Relaxed point defects in La2Pt2O7 (Fd-3m)

Each is one defect in a periodic cell, named by the atoms that it adds and removes. Nearby atoms may have rearranged, and its site needn't be the most stable one. Unless it was free, the lattice is the bulk crystal's, which may come from another functional.

La in place of one O atom (La17O55Pt16, charge +1), loosely relaxed in r2SCAN:
88
Lattice="0 10.5403 0 -10.5403 0 0 0 0 10.5403" pbc="T T T"
La -7.851 2.614 0.023
O -1.292 3.974 0.848
O -6.618 9.31 0.788
O -3.827 9.757 1.138
O -1.683 1.354 1.281
O -3.917 3.613 1.25
O -9.217 4.422 1.302
O -7.06 6.6 1.316
O -3.965 6.621 1.33
O -0.851 6.601 1.256
O -9.291 8.698 1.279
O -9.087 1.252 1.386
O -6.634 4 1.691
O -1.26 9.244 1.78
La -5.511 0.29 2.337
Pt -2.535 0.039 2.596
La -10.507 2.693 2.581
Pt -5.265 2.859 2.579
Pt -7.929 5.268 2.622
La -2.625 5.262 2.635
Pt -0.058 7.826 2.642
La -5.368 7.662 2.71
La -8.555 10.244 2.936
O -3.833 1.491 3.422
O -9.241 6.557 3.501
O -1.265 0.856 3.936
O -6.621 1.837 3.862
O -1.263 3.938 3.925
O -8.768 3.957 3.948
O -1.371 7.005 3.935
O -6.684 9.271 3.897
O -3.547 9.3 3.874
O -6.61 6.08 3.995
O -4.161 4.169 4.129
O -9.904 8.945 4.228
O -4.025 6.692 4.448
O -9.297 1.359 4.477
Pt -2.659 7.938 5.236
Pt -7.899 2.649 5.258
La -2.637 2.688 5.267
Pt -5.23 5.304 5.345
La -0.006 5.264 5.274
Pt -0.059 10.532 5.348
La -7.854 7.808 5.369
La -5.366 10.463 5.504
O -6.542 3.923 6.122
O -1.371 9.238 6.17
O -4.023 8.725 6.486
O -7.06 1.316 6.572
O -3.965 1.302 6.554
O -0.854 1.376 6.574
O -9.187 3.513 6.598
O -6.247 6.53 6.647
O -9.231 6.56 6.613
O -1.788 6.62 6.551
O -9.239 9.671 6.614
O -3.962 4.448 6.664
O -1.274 3.981 7.043
O -6.608 9.182 7.093
Pt -7.929 0.011 7.905
Pt -10.516 2.651 7.898
La -5.243 2.682 7.885
La -7.929 5.228 7.946
Pt -2.601 5.283 7.891
Pt -5.232 7.834 7.876
La -0.009 7.899 7.908
La -2.623 10.537 7.915
O -3.961 6.513 8.724
O -9.217 1.33 8.752
O -4.161 9.046 9.01
O -6.639 0.945 9.175
O -1.29 1.788 9.203
O -6.576 3.931 9.244
O -3.447 3.975 9.202
O -1.274 6.133 9.192
O -8.768 9.224 9.214
O -1.261 9.249 9.24
O -9.654 3.891 9.282
O -6.544 7.048 9.25
O -3.916 1.387 9.558
O -9.189 6.574 9.66
Pt -5.264 0.058 10.308
La -10.5 0.053 10.484
Pt -2.597 2.674 10.501
Pt -10.517 5.274 10.521
La -5.24 5.29 10.491
Pt -7.899 7.914 10.524
La -2.638 7.907 10.491

La in place of one O atom (La17O55Pt16, charge +3), loosely relaxed in r2SCAN:
88
Lattice="0 10.5403 0 -10.5403 0 0 0 0 10.5403" pbc="T T T"
Pt -7.894 7.931 0.005
O -1.288 3.979 0.823
O -6.577 9.351 0.834
O -3.756 9.83 1.08
O -3.923 3.633 1.214
O -1.656 1.377 1.259
O -9.215 4.422 1.277
O -7.074 6.578 1.315
O -3.981 6.634 1.337
O -0.851 6.612 1.258
O -9.268 8.711 1.306
O -9.11 1.274 1.363
O -6.608 3.99 1.716
O -1.232 9.25 1.778
La -5.341 0.1 2.535
Pt -5.232 2.839 2.535
Pt -2.476 0.063 2.572
La -10.504 2.695 2.59
Pt -7.951 5.239 2.621
La -2.581 5.282 2.587
Pt -0.043 7.837 2.644
La -5.421 7.515 2.786
La -8.466 10.292 2.884
O -3.755 1.556 3.344
O -9.269 6.522 3.487
O -6.578 1.801 3.821
O -1.231 0.857 3.925
O -8.777 3.925 3.935
O -1.31 3.94 3.922
O -1.373 7.022 3.931
O -3.531 9.316 3.859
O -4.332 4.083 3.995
O -6.652 9.219 3.951
O -6.704 6.03 4.063
O -9.849 8.992 4.184
O -3.978 6.603 4.443
O -9.269 1.33 4.463
Pt -7.894 2.629 5.242
Pt -2.66 7.931 5.242
La -2.626 2.646 5.257
Pt -5.265 5.255 5.32
La -0.027 5.252 5.276
Pt -0.045 10.532 5.339
La -7.932 7.802 5.372
La -5.426 10.381 5.656
O -6.577 3.926 6.122
O -1.374 9.243 6.153
O -3.982 1.292 6.541
O -1.783 6.626 6.547
O -7.075 1.318 6.593
O -0.854 1.377 6.562
O -9.188 3.495 6.568
O -3.915 4.433 6.58
O -9.263 6.548 6.624
O -3.979 8.728 6.57
O -6.176 6.52 6.654
O -9.27 9.686 6.654
O -1.292 3.977 7.034
O -6.706 9.108 7.144
Pt -7.951 0.012 7.934
La -2.578 0.046 7.896
Pt -10.519 2.662 7.884
La -5.232 2.724 7.855
La -7.942 5.236 7.938
Pt -2.602 5.296 7.877
Pt -5.266 7.854 7.92
La -0.026 7.896 7.921
O -3.914 6.594 8.739
O -9.214 1.356 8.751
O -4.33 9.179 9.089
O -6.607 0.918 9.181
O -1.287 1.812 9.197
O -6.576 3.937 9.238
O -3.448 3.989 9.186
O -1.293 6.14 9.198
O -6.577 7.052 9.248
O -1.306 9.253 9.237
O -9.664 3.923 9.251
O -8.776 9.24 9.251
O -3.922 1.418 9.543
O -9.187 6.606 9.678
Pt -5.232 0.097 10.335
La -10.501 0.046 10.484
La -7.901 2.642 10.531
Pt -2.589 2.687 10.488
Pt -10.519 5.29 10.511
La -5.233 5.32 10.451
La -2.626 7.917 10.529

La in place of one O atom (La17O55Pt16, charge +5), loosely relaxed in r2SCAN:
88
Lattice="0 10.5403 0 -10.5403 0 0 0 0 10.5403" pbc="T T T"
Pt -2.609 2.631 0.004
Pt -7.909 7.932 0.004
O -1.268 3.953 0.813
O -6.588 9.274 0.813
O -6.047 1.457 1.177
O -9.084 4.493 1.178
O -3.909 3.519 1.309
O -0.857 6.508 1.323
O -7.023 6.631 1.309
O -3.93 6.609 1.293
O -4.032 9.684 1.323
O -1.723 1.269 1.367
O -9.272 8.817 1.367
O -6.547 3.993 1.756
O -1.51 9.031 1.895
La -7.458 0.159 2.477
La -10.383 3.084 2.479
La -10.533 0.007 2.626
Pt -5.233 2.692 2.611
Pt -7.848 5.307 2.611
La -2.699 5.263 2.649
La -5.276 7.84 2.648
Pt -0.043 7.729 2.676
Pt -2.811 10.498 2.676
O -4.032 1.311 3.492
O -9.23 6.508 3.491
O -6.587 1.821 3.902
O -1.222 3.906 3.855
O -8.719 3.954 3.903
O -6.635 9.319 3.853
O -4.406 3.945 3.972
O -6.595 6.134 3.972
O -1.354 6.929 3.989
O -3.612 9.187 3.989
O -1.509 0.741 4.143
O -9.8 9.031 4.143
O -9.272 1.269 4.36
O -3.963 6.578 4.429
Pt -7.907 2.634 5.241
La -2.627 2.673 5.265
Pt -5.277 5.264 5.28
La -0.017 5.261 5.334
La -7.867 7.91 5.264
Pt -2.66 7.88 5.294
La -5.28 10.523 5.334
Pt -0.044 10.497 5.442
O -6.603 3.937 6.118
O -1.355 9.186 6.247
O -7.024 1.326 6.544
O -9.214 3.516 6.545
O -3.931 1.341 6.564
O -3.96 4.415 6.594
O -9.198 6.608 6.563
O -6.125 6.58 6.594
O -1.796 6.577 6.596
O -3.963 8.745 6.596
O -0.856 1.309 6.668
O -9.231 9.685 6.668
O -1.337 3.944 7.043
O -6.597 9.203 7.042
Pt -7.848 0.024 7.87
Pt -10.517 2.692 7.87
La -5.241 2.67 7.877
La -7.871 5.299 7.877
Pt -2.647 5.264 7.91
La -0.014 7.838 7.91
Pt -5.277 7.894 7.91
La -2.701 10.524 7.913
O -9.083 1.458 8.685
O -3.961 6.58 8.757
O -6.547 0.881 9.182
O -1.268 1.821 9.224
O -3.48 3.938 9.238
O -9.66 3.993 9.182
O -1.338 6.133 9.229
O -6.603 7.06 9.238
O -4.407 9.203 9.229
O -8.72 9.273 9.224
O -6.637 3.904 9.273
O -1.219 9.32 9.271
O -3.909 1.326 9.656
O -9.215 6.632 9.656
La -10.381 0.16 10.096
Pt -5.233 0.024 10.482
La -7.848 2.694 10.483
Pt -10.517 5.307 10.482
La -5.241 5.3 10.506
La -2.632 7.909 10.502

La in place of one O atom (La17O55Pt16, charge -1), loosely relaxed in r2SCAN:
88
Lattice="0 10.5403 0 -10.5403 0 0 0 0 10.5403" pbc="T T T"
La -5.26 5.28 0.041
La -2.602 7.939 0.08
O -1.343 4.138 0.75
O -6.404 9.198 0.751
O -5.913 1.592 1.043
O -0.834 1.611 1.027
O -8.948 4.628 1.042
O -8.931 9.705 1.027
O -3.948 6.591 1.339
O -3.776 3.515 1.359
O -0.858 6.503 1.353
O -7.025 6.765 1.359
O -4.037 9.682 1.353
O -6.496 4.045 1.75
O -1.592 8.949 1.966
La -7.281 0.24 2.396
La -10.301 3.262 2.396
Pt -5.161 2.711 2.609
Pt -7.83 5.38 2.609
La -0.012 10.529 2.647
La -2.69 5.3 2.744
Pt -0.065 7.725 2.699
La -5.24 7.85 2.742
Pt -2.815 10.475 2.699
O -4.037 1.28 3.493
O -8.932 1.609 3.468
O -9.26 6.504 3.493
O -1.246 3.854 3.88
O -6.689 9.293 3.88
O -6.404 1.884 3.978
O -8.656 4.137 3.978
O -4.418 3.888 4.053
O -6.652 6.123 4.053
O -1.592 0.668 4.227
O -9.873 8.949 4.226
O -1.663 6.71 4.298
O -3.832 8.876 4.298
O -4.13 6.41 4.485
Pt -7.871 2.669 5.097
La -2.598 2.556 5.234
La -7.987 7.94 5.236
Pt -5.373 5.168 5.342
La -0.111 5.299 5.324
La -5.243 10.428 5.324
Pt -0.065 10.475 5.449
Pt -2.913 7.628 5.547
O -6.685 3.856 6.231
O -7.025 1.275 6.41
O -9.265 3.515 6.411
O -1.663 8.877 6.465
O -3.948 1.294 6.581
O -4.012 4.338 6.645
O -6.202 6.528 6.646
O -9.245 6.591 6.583
O -0.859 1.28 6.673
O -9.26 9.682 6.673
O -1.851 6.41 6.765
O -4.13 8.689 6.766
O -1.418 3.889 7.054
O -6.652 9.122 7.054
Pt -7.829 0.026 7.796
Pt -10.515 2.711 7.796
La -5.26 2.594 7.892
La -7.945 5.281 7.895
La -0.109 7.851 7.875
La -2.689 10.43 7.877
Pt -2.71 5.168 8.007
Pt -5.373 7.831 8.008
O -8.949 1.592 8.547
O -4.012 6.528 8.838
O -1.342 1.884 9.04
O -8.657 9.2 9.04
O -6.496 0.887 9.13
O -9.654 4.045 9.129
O -6.64 3.899 9.274
O -3.598 3.855 9.318
O -1.419 6.122 9.286
O -6.685 6.943 9.319
O -4.419 9.122 9.287
O -1.245 9.294 9.324
O -3.776 1.275 9.659
O -9.265 6.765 9.659
La -10.3 0.241 9.919
Pt -5.162 0.026 10.463
La -7.86 2.681 10.494
Pt -2.462 2.671 10.504
Pt -10.515 5.379 10.462
Pt -7.87 8.079 10.505

La in place of one O atom (La17O55Pt16, charge +2, atomic moments summing to 0.9 μB), loosely relaxed in r2SCAN:
88
Lattice="0 10.5403 0 -10.5403 0 0 0 0 10.5403" pbc="T T T"
La -7.873 2.626 0.007
Pt -7.894 7.926 -0.001
O -1.29 3.98 0.832
O -6.598 9.34 0.827
O -3.777 9.809 1.092
O -3.915 3.628 1.229
O -1.663 1.371 1.265
O -9.213 4.42 1.286
O -7.069 6.588 1.318
O -3.978 6.63 1.337
O -0.853 6.609 1.258
O -9.279 8.708 1.293
O -9.11 1.267 1.37
O -6.619 3.995 1.7
O -1.244 9.248 1.778
La -5.397 0.168 2.467
Pt -5.244 2.842 2.542
Pt -2.498 0.057 2.578
La -10.509 2.698 2.586
Pt -7.943 5.25 2.622
La -2.599 5.275 2.608
Pt -0.049 7.833 2.642
La -5.407 7.571 2.765
La -8.495 10.273 2.901
O -3.777 1.543 3.367
O -9.259 6.536 3.495
O -6.599 1.809 3.832
O -1.244 0.858 3.927
O -8.774 3.937 3.94
O -1.294 3.941 3.925
O -1.371 7.017 3.933
O -6.668 9.238 3.934
O -3.541 9.314 3.861
O -6.666 6.048 4.04
O -4.264 4.121 4.056
O -9.866 8.976 4.199
O -3.995 6.64 4.447
O -9.281 1.341 4.465
Pt -7.896 2.634 5.246
Pt -2.658 7.936 5.238
La -2.637 2.666 5.259
Pt -5.25 5.277 5.336
La -0.021 5.254 5.276
Pt -0.05 10.532 5.342
La -7.9 7.805 5.37
La -5.409 10.405 5.601
O -6.56 3.922 6.121
O -1.372 9.241 6.158
O -3.978 1.294 6.544
O -1.783 6.625 6.548
O -3.995 8.725 6.534
O -7.07 1.314 6.584
O -0.855 1.376 6.565
O -9.185 3.503 6.579
O -3.93 4.439 6.615
O -9.252 6.551 6.621
O -9.26 9.678 6.639
O -6.216 6.522 6.652
O -1.284 3.977 7.038
O -6.667 9.133 7.127
Pt -7.943 0.011 7.924
La -2.598 0.023 7.905
Pt -10.516 2.655 7.888
La -5.239 2.706 7.869
La -7.936 5.23 7.945
Pt -2.599 5.291 7.882
Pt -5.25 7.839 7.898
La -0.02 7.896 7.919
O -3.931 6.558 8.733
O -9.213 1.347 8.753
O -4.262 9.117 9.053
O -6.618 0.933 9.177
O -1.289 1.802 9.196
O -6.574 3.935 9.239
O -3.448 3.984 9.19
O -1.285 6.137 9.198
O -8.774 9.235 9.239
O -1.291 9.248 9.237
O -9.661 3.909 9.264
O -6.56 7.053 9.252
O -3.915 1.405 9.548
O -9.184 6.594 9.67
Pt -5.245 0.09 10.332
La -10.506 0.049 10.48
Pt -2.592 2.684 10.491
Pt -10.515 5.286 10.518
La -5.239 5.306 10.468
La -2.638 7.914 10.51

La in place of one O atom (La17O55Pt16, charge +4, atomic moments summing to 0.4 μB), loosely relaxed in r2SCAN:
88
Lattice="0 10.5403 0 -10.5403 0 0 0 0 10.5403" pbc="T T T"
Pt -2.608 2.631 0.004
Pt -7.909 7.933 0.004
O -1.279 3.965 0.813
O -6.575 9.261 0.813
O -6.028 1.472 1.163
O -9.069 4.513 1.163
O -3.908 3.518 1.31
O -0.855 6.509 1.324
O -7.023 6.633 1.31
O -3.933 6.607 1.304
O -4.031 9.686 1.324
O -1.745 1.266 1.37
O -9.275 8.795 1.37
O -6.533 4.007 1.757
O -1.523 9.017 1.899
La -7.456 0.175 2.462
La -10.366 3.085 2.462
La -10.528 0.012 2.622
Pt -5.231 2.695 2.613
Pt -7.846 5.31 2.614
La -2.694 5.259 2.651
Pt -0.051 7.734 2.684
La -5.282 7.846 2.65
Pt -2.806 10.49 2.684
O -4.032 1.309 3.489
O -9.231 6.509 3.489
O -6.575 1.823 3.916
O -1.244 3.909 3.877
O -8.717 3.966 3.916
O -6.632 9.297 3.877
O -4.406 3.944 3.977
O -6.596 6.134 3.977
O -1.359 6.924 3.993
O -3.616 9.181 3.993
O -1.523 0.735 4.158
O -9.806 9.017 4.158
O -9.275 1.266 4.382
O -3.965 6.576 4.43
Pt -7.909 2.632 5.243
La -2.629 2.657 5.264
Pt -5.278 5.263 5.281
La -0.018 5.258 5.329
La -7.884 7.911 5.263
Pt -2.663 7.877 5.296
La -5.283 10.522 5.33
Pt -0.051 10.49 5.441
O -6.602 3.938 6.117
O -1.36 9.18 6.249
O -7.023 1.324 6.543
O -9.216 3.517 6.543
O -3.934 1.329 6.568
O -3.957 4.417 6.591
O -9.211 6.606 6.568
O -6.123 6.584 6.591
O -1.798 6.575 6.598
O -3.965 8.742 6.598
O -0.855 1.308 6.668
O -9.232 9.686 6.668
O -1.342 3.943 7.042
O -6.598 9.198 7.042
Pt -7.846 0.022 7.867
Pt -10.518 2.694 7.867
La -5.237 2.668 7.872
La -7.871 5.304 7.872
Pt -2.647 5.262 7.912
La -0.018 7.845 7.916
Pt -5.278 7.894 7.912
La -2.695 10.522 7.916
O -9.067 1.473 8.665
O -3.958 6.583 8.755
O -6.533 0.88 9.168
O -1.28 1.823 9.211
O -6.603 3.938 9.238
O -3.481 3.938 9.238
O -9.661 4.008 9.168
O -1.342 6.133 9.231
O -6.603 7.059 9.238
O -4.407 9.198 9.231
O -8.718 9.261 9.211
O -1.243 9.297 9.265
O -3.907 1.325 9.657
O -9.216 6.633 9.657
La -10.366 0.174 10.09
Pt -5.231 0.022 10.479
La -7.84 2.702 10.475
Pt -10.518 5.31 10.479
La -5.238 5.303 10.506
La -2.629 7.911 10.517

Pt in place of one O atom (La16O55Pt17, charge +2), loosely relaxed in r2SCAN:
88
Lattice="0 10.5403 0 -10.5403 0 0 0 0 10.5403" pbc="T T T"
Pt -2.641 2.618 0.018
Pt -0.019 5.258 0.004
O -6.624 9.193 0.749
O -1.335 3.937 0.874
O -3.925 9.565 1.228
O -9.159 1.319 1.318
O -1.698 1.305 1.329
O -9.243 4.414 1.328
O -7.059 6.573 1.308
O -3.95 6.593 1.316
O -0.843 6.595 1.313
O -9.207 8.747 1.315
O -3.952 3.586 1.363
O -6.636 3.951 1.798
O -1.268 9.204 1.79
Pt -4.979 0.694 1.942
La -10.519 2.645 2.648
Pt -7.928 5.276 2.648
La -2.591 5.317 2.646
Pt -10.518 7.89 2.644
La -5.293 7.878 2.637
La -7.936 10.502 2.671
Pt -2.48 10.496 2.679
Pt -5.322 2.882 2.764
O -9.214 6.589 3.496
O -3.92 1.408 3.61
O -3.431 9.225 3.949
O -1.266 0.844 3.97
O -6.625 1.883 3.98
O -1.312 3.939 3.955
O -8.781 3.97 3.98
O -4.333 4.141 4.047
O -6.586 6.124 3.95
O -1.287 7.041 3.975
O -9.671 9.224 3.95
O -6.608 9.193 3.976
O -9.207 1.317 4.426
O -3.992 6.656 4.434
Pt -7.924 2.661 5.302
La -2.605 2.687 5.342
Pt -5.277 5.311 5.314
La -0.006 5.26 5.289
La -7.924 7.895 5.28
Pt -2.625 7.9 5.274
Pt -10.518 10.529 5.285
La -5.293 10.534 5.286
O -1.287 9.2 6.135
O -6.58 3.963 6.153
O -3.992 8.74 6.519
O -7.057 1.323 6.6
O -3.95 1.315 6.58
O -0.844 1.321 6.579
O -9.236 3.503 6.631
O -3.977 4.43 6.632
O -9.227 6.571 6.602
O -6.174 6.601 6.574
O -1.787 6.572 6.602
O -9.215 9.677 6.587
O -6.585 9.225 7.047
O -1.316 3.952 7.07
La -5.257 2.636 7.909
Pt -0.018 2.63 7.915
La -7.891 5.271 7.903
Pt -2.639 5.254 7.92
Pt -5.277 7.863 7.865
La -0.007 7.883 7.915
Pt -7.926 10.525 7.898
La -2.59 10.528 7.86
O -3.977 6.543 8.742
O -9.243 1.304 8.758
O -4.332 9.128 9.034
O -6.635 0.837 9.222
O -1.334 1.763 9.238
O -9.713 3.94 9.234
O -6.592 3.928 9.246
O -3.497 3.929 9.246
O -1.318 6.105 9.224
O -6.581 7.021 9.21
O -8.783 9.195 9.204
O -1.312 9.219 9.24
O -3.951 1.271 9.589
O -9.237 6.543 9.671
Pt -5.322 10.41 10.291
La -8.034 2.706 10.467
La -5.258 5.266 10.537
La -2.607 7.832 10.491
Pt -7.924 7.873 10.51
La -10.517 10.529 10.532

Pt in place of one O atom (La16O55Pt17, charge +4), loosely relaxed in r2SCAN:
88
Lattice="0 10.5403 0 -10.5403 0 0 0 0 10.5403" pbc="T T T"
La -5.261 5.286 0.023
O -1.185 3.851 0.821
O -6.681 9.351 0.821
O -6.096 1.427 1.242
O -9.11 4.447 1.241
O -1.607 0.958 1.259
O -3.869 3.494 1.31
O -3.952 6.587 1.303
O -7.048 6.676 1.313
O -9.551 8.942 1.279
O -0.871 6.441 1.359
O -4.094 9.667 1.352
O -6.556 3.985 1.768
O -1.769 8.769 2
Pt -0.049 10.485 2.364
La -7.685 0.17 2.598
Pt -5.217 2.683 2.62
La -10.36 2.858 2.602
Pt -7.855 5.324 2.622
La -2.655 5.258 2.631
La -5.278 7.884 2.632
Pt -0.108 7.751 2.66
Pt -2.786 10.429 2.65
O -3.914 1.366 3.473
O -9.17 6.627 3.479
O -1.193 0.761 3.799
O -9.778 9.338 3.81
O -6.554 1.835 3.932
O -1.22 3.883 3.876
O -8.703 3.983 3.932
O -6.655 9.316 3.878
O -4.386 3.964 3.97
O -6.572 6.155 3.97
O -1.307 6.92 4.035
O -3.62 9.236 4.036
O -9.168 1.365 4.444
O -3.941 6.592 4.405
Pt -10.49 0.048 5.335
La -5.278 0.032 5.284
Pt -7.855 2.683 5.283
La -2.63 2.676 5.254
La -10.508 5.261 5.285
Pt -5.249 5.289 5.281
La -7.855 7.903 5.262
Pt -2.648 7.892 5.282
O -1.306 9.243 6.149
O -6.553 3.994 6.16
O -3.92 1.345 6.559
O -6.978 1.373 6.573
O -0.815 1.354 6.576
O -9.168 3.559 6.571
O -3.917 4.419 6.578
O -9.196 6.616 6.561
O -6.119 6.617 6.584
O -1.793 6.587 6.599
O -3.952 8.745 6.602
O -9.189 9.724 6.579
O -1.304 3.98 7.025
O -6.559 9.238 7.027
Pt -7.831 0.043 7.846
Pt -10.499 2.709 7.845
La -5.224 2.669 7.89
La -7.879 5.315 7.901
Pt -2.621 5.266 7.917
Pt -5.275 7.918 7.92
La -0.029 7.865 7.877
La -2.682 10.512 7.885
O -9.05 1.491 8.649
O -3.99 6.551 8.762
O -1.3 1.823 9.123
O -8.719 9.244 9.123
O -6.554 0.9 9.193
O -9.642 3.988 9.192
O -1.316 6.127 9.242
O -4.413 9.226 9.242
O -1.242 9.297 9.241
O -6.627 3.91 9.279
O -3.448 3.944 9.269
O -6.605 7.092 9.269
O -3.908 1.317 9.655
O -9.233 6.642 9.659
La -10.371 0.173 10.076
Pt -5.269 0.039 10.511
Pt -2.563 2.62 10.505
La -7.842 2.694 10.51
Pt -10.502 5.271 10.513
La -2.635 7.898 10.497
Pt -7.923 7.984 10.508

Pt in place of one O atom (La16O55Pt17, charge -2), loosely relaxed in r2SCAN:
88
Lattice="0 10.5403 0 -10.5403 0 0 0 0 10.5403" pbc="T T T"
Pt -2.626 2.602 0.033
Pt 0.001 5.228 0.014
La -5.301 5.22 0.052
La -0.014 10.467 0.051
O -6.74 9.281 0.784
O -1.334 3.934 0.887
O -4.096 9.478 1.021
O -9.171 1.293 1.343
O -1.514 1.309 1.324
O -0.836 6.487 1.332
O -7.046 6.615 1.322
O -3.972 6.572 1.295
O -9.237 8.727 1.285
O -3.95 3.553 1.388
O -9.278 4.405 1.378
O -1.415 8.903 1.533
O -6.716 3.934 1.695
Pt -4.716 0.589 2.045
Pt -7.921 5.295 2.635
Pt -0.001 7.853 2.581
La -5.215 7.97 2.601
La -0.018 2.585 2.708
La -2.625 5.314 2.651
Pt -1.994 10.424 2.75
La -7.895 10.512 2.664
Pt -5.369 2.827 2.751
O -9.184 6.631 3.54
O -4.092 1.612 3.695
O -6.736 1.848 3.898
O -6.542 6.158 3.903
O -3.197 9.246 3.929
O -9.707 9.275 3.901
O -8.775 3.997 3.989
O -1.303 3.988 3.96
O -1.266 7.011 3.974
O -6.588 9.189 3.981
O -4.288 4.226 4.064
O -1.415 1.1 4.272
O -9.237 1.349 4.447
O -3.999 6.726 4.423
La -5.216 0.027 5.197
Pt -0.001 0.054 5.323
Pt -7.924 2.667 5.296
La -10.528 5.272 5.279
Pt -5.271 5.372 5.315
La -7.923 7.912 5.265
Pt -2.588 7.901 5.273
La -2.7 2.797 5.351
O -6.557 3.958 6.135
O -1.266 9.2 6.164
O -3.998 8.75 6.448
O -9.185 9.635 6.544
O -7.046 1.31 6.559
O -3.973 1.334 6.599
O -1.782 6.54 6.634
O -9.228 6.575 6.598
O -6.3 6.596 6.578
O -0.837 1.302 6.689
O -9.214 3.51 6.659
O -4.042 4.465 6.698
O -6.543 9.271 7.015
O -1.288 3.958 7.092
Pt -5.272 7.86 7.802
Pt 0 2.621 7.947
Pt -2.64 5.233 7.941
La -7.883 5.275 7.899
La -10.528 7.892 7.901
Pt -7.92 10.538 7.881
La -2.624 10.522 7.864
La -5.3 2.579 7.952
O -4.042 6.477 8.706
O -9.278 1.256 8.768
O -4.289 9.111 8.948
O -6.718 0.941 9.241
O -1.334 1.747 9.241
O -6.609 3.932 9.24
O -1.289 6.083 9.217
O -6.557 7.039 9.215
O -8.777 9.185 9.177
O -1.301 9.212 9.189
O -9.669 3.915 9.26
O -3.517 3.901 9.273
O -3.95 1.246 9.621
O -9.213 6.515 9.664
Pt -5.371 10.424 10.346
La -2.704 7.824 10.378
La -8.002 2.661 10.514
Pt -7.923 7.88 10.506

Pt in place of one O atom (La16O55Pt17, charge +1, atomic moments summing to 1 μB), loosely relaxed in r2SCAN:
88
Lattice="0 10.5403 0 -10.5403 0 0 0 0 10.5403" pbc="T T T"
Pt -2.637 2.621 0.014
La -5.262 5.26 0.003
Pt -0.014 5.256 0.008
O -6.621 9.184 0.747
O -1.333 3.94 0.881
O -3.925 9.571 1.233
O -9.168 1.313 1.323
O -1.701 1.309 1.325
O -9.242 4.41 1.333
O -7.048 6.57 1.306
O -3.95 6.593 1.314
O -0.845 6.6 1.308
O -9.207 8.752 1.311
O -3.942 3.587 1.367
O -6.648 3.94 1.789
O -1.276 9.205 1.782
Pt -5.049 0.701 1.933
La -10.518 2.644 2.649
Pt -7.924 5.279 2.645
Pt -10.518 7.895 2.639
La -5.29 7.89 2.628
La -2.596 5.319 2.653
La -7.921 10.505 2.668
Pt -2.495 10.506 2.668
Pt -5.305 2.882 2.773
O -9.217 6.591 3.499
O -3.923 1.4 3.605
O -6.58 6.133 3.945
O -9.671 9.227 3.948
O -3.435 9.231 3.945
O -1.276 0.852 3.97
O -6.621 1.885 3.99
O -1.307 3.94 3.955
O -8.776 3.975 3.984
O -1.284 7.042 3.974
O -6.608 9.189 3.983
O -4.306 4.157 4.06
O -9.207 1.322 4.422
O -3.994 6.668 4.431
La -5.292 0.002 5.282
Pt -7.921 2.662 5.308
La -2.622 2.698 5.332
Pt -5.275 5.326 5.318
La -0.002 5.259 5.288
La -7.918 7.89 5.284
Pt -2.627 7.905 5.269
Pt -10.518 10.534 5.28
O -1.285 9.201 6.135
O -6.577 3.962 6.159
O -3.994 8.742 6.508
O -7.048 1.326 6.603
O -3.949 1.318 6.581
O -0.847 1.326 6.575
O -9.24 3.509 6.634
O -3.984 4.437 6.64
O -9.233 6.568 6.604
O -6.225 6.586 6.588
O -1.787 6.574 6.599
O -9.218 9.673 6.584
O -6.58 9.23 7.041
O -1.314 3.951 7.07
Pt -5.276 7.857 7.849
La -5.261 2.631 7.915
Pt -0.014 2.625 7.917
La -7.899 5.26 7.913
Pt -2.639 5.254 7.92
La -0.002 7.884 7.915
Pt -7.923 10.529 7.894
La -2.595 10.52 7.859
O -3.984 6.533 8.735
O -9.242 1.3 8.763
O -4.306 9.113 9.017
O -6.648 0.847 9.233
O -1.333 1.754 9.236
O -6.589 3.925 9.25
O -3.498 3.93 9.245
O -1.315 6.104 9.224
O -6.578 7.015 9.212
O -8.777 9.19 9.199
O -1.304 9.218 9.238
O -9.707 3.917 9.256
O -3.941 1.267 9.588
O -9.241 6.539 9.664
Pt -5.305 10.401 10.289
La -7.994 2.681 10.493
La -2.624 7.842 10.478
Pt -7.922 7.865 10.511
La -10.516 10.527 10.533
